Relaxed crystal structures

Si2BP (Cc), relaxed in r2SCAN+rVV10:
{"group": "Cc", "cell": {"a": 7.058, "b": 7.064, "c": 6.044, "beta": 125.69}, "sites": [["B", "4a", 0.007, 0.8829, 0], ["Si", "4a", 0.4977, 0.8731, 0.0005], ["P", "4a", 0.1027, 0.1032, 0.2495], ["Si", "4a", 0.1516, 0.6522, 0.251]]}

MgSiAsP (Cc), relaxed in r2SCAN+rVV10:
{"group": "Cc", "cell": {"a": 8.224, "b": 8.223, "c": 6.663, "beta": 128.91}, "sites": [["Mg", "4a", 0.004, 0.8816, 0], ["Si", "4a", 0.4919, 0.8698, -0.0002], ["P", "4a", 0.1415, 0.1467, 0.2503], ["As", "4a", 0.1018, 0.6071, 0.2496]]}
